Relaxed point defects in Sr11LaFe6Mo6O36 (P1)

Each is one defect in a periodic cell, named by the atoms that it adds and removes. Nearby atoms may have rearranged, and its site needn't be the most stable one. Unless it was free, the lattice is the bulk crystal's, which may come from another functional.

One interstitial Fe atom (Fe13La2Mo12O72Sr22, net moment 20 μB), relaxed in r2SCAN+U with the lattice free:
121
Lattice="-2.8795 9.32 0.0203 -11.2171 0.031 0.0087 -8.63 21.0382 14.4816" pbc="T T T"
O -5.812 9.239 0.046
O -7.298 4.474 0.074
O -4.518 4.92 0.099
Sr -14.093 9.348 0.067
O -11.409 9.273 0.096
Mo -8.497 5.943 0.702
Mo -2.902 5.926 0.687
Sr -8.475 2.433 1.23
Sr -2.858 2.433 1.207
O -5.508 2.497 1.306
O -11.185 2.583 1.317
O -12.516 6.934 1.319
O -6.912 6.922 1.338
O -9.667 7.396 1.334
O -4.046 7.374 1.369
Fe -11.318 8.439 1.82
Fe -5.714 8.423 1.792
O -8.663 5.038 2.359
O -2.993 4.987 2.351
Sr -11.308 5.04 2.497
Sr -5.676 5.023 2.495
O -7.236 9.543 2.53
O -12.858 9.586 2.478
O -10.01 9.921 2.521
O -4.406 9.915 2.49
Mo -14.142 10.987 3.094
Mo -8.531 10.971 3.097
Sr -14.086 7.649 3.67
Sr -8.516 7.616 3.658
O -12.67 12.044 3.688
O -7.062 12.026 3.697
O -15.428 12.396 3.717
O -9.826 12.404 3.667
O -11.198 7.639 3.763
O -5.522 7.59 3.751
Fe -11.342 13.541 4.282
Fe -5.727 13.531 4.275
Sr -11.33 10.1 4.834
Sr -5.712 10.102 4.808
O -12.958 14.623 4.779
O -7.35 14.581 4.8
O -15.739 15.044 4.81
O -10.13 15.01 4.801
O -14.212 10.074 4.853
O -8.678 10.128 4.884
Mo -8.554 16.036 5.435
Mo -14.162 16.065 5.48
Sr -8.547 12.627 6.041
Sr -14.152 12.684 5.993
O -11.271 12.717 6.095
O -5.627 12.759 6.082
O -12.596 17.115 6.065
O -6.994 17.077 6.136
O -9.746 17.487 6.077
O -15.359 17.498 6.21
Fe -11.351 18.526 6.616
Fe -16.976 18.576 6.681
O -4.578 10.405 7.134
O -14.206 15.14 7.138
O -7.279 10.742 7.246
O -8.658 15.128 7.154
Sr -5.754 15.182 7.199
O -12.982 10.814 7.313
Sr -11.368 15.225 7.255
O -13.1 19.733 7.317
Mo -11.398 11.801 7.808
Mo -5.636 11.827 7.785
O -9.612 12.735 8.447
O -15.21 12.776 8.378
Sr -8.493 17.669 8.378
O -11.23 17.761 8.426
O -6.806 13.13 8.521
O -12.391 13.228 8.555
Sr -14.215 17.73 8.551
O -16.99 17.924 8.584
Fe -14.291 14.375 9.107
Fe -8.582 14.38 9.084
O -15.82 15.421 9.464
O -10.205 15.378 9.632
O -7.38 15.798 9.624
La -10.903 19.879 9.571
O -8.523 20.182 9.622
O -12.996 15.779 9.696
O -14.391 20.268 9.712
La -17.069 20.297 9.885
Mo -17.019 16.87 10.274
Mo -11.414 16.853 10.269
Fe -12.903 21.535 10.307
O -9.804 17.931 10.797
O -12.574 18.388 10.832
O -15.414 17.887 10.9
O -11.397 22.731 10.863
O -17.133 22.756 10.889
O -18.177 18.379 11.05
Sr -8.65 22.722 10.972
Sr -14.785 23.189 11.099
Fe -14.294 19.363 11.555
Fe -8.562 19.365 11.59
O -10.227 20.429 11.95
O -15.877 20.472 12.038
O -19.985 25.222 12.012
Sr -11.491 25.241 12.039
O -13.101 20.908 12.111
O -18.657 20.843 12.176
Sr -17.183 25.329 12.197
O -14.488 25.401 12.163
Fe -11.423 21.872 12.741
Fe -17.136 21.896 12.776
O -9.906 22.969 13.335
Sr -14.33 27.91 13.284
O -15.572 23.038 13.409
O -18.348 23.386 13.42
O -12.729 23.421 13.362
O -16.991 27.839 13.429
Sr -19.958 27.96 13.38
O -11.461 27.824 13.454
Mo -19.926 24.446 13.921
Mo -14.295 24.455 13.966
O -10.328 25.509 14.441
Sr -14.261 21.075 14.475
O -18.724 25.962 14.486
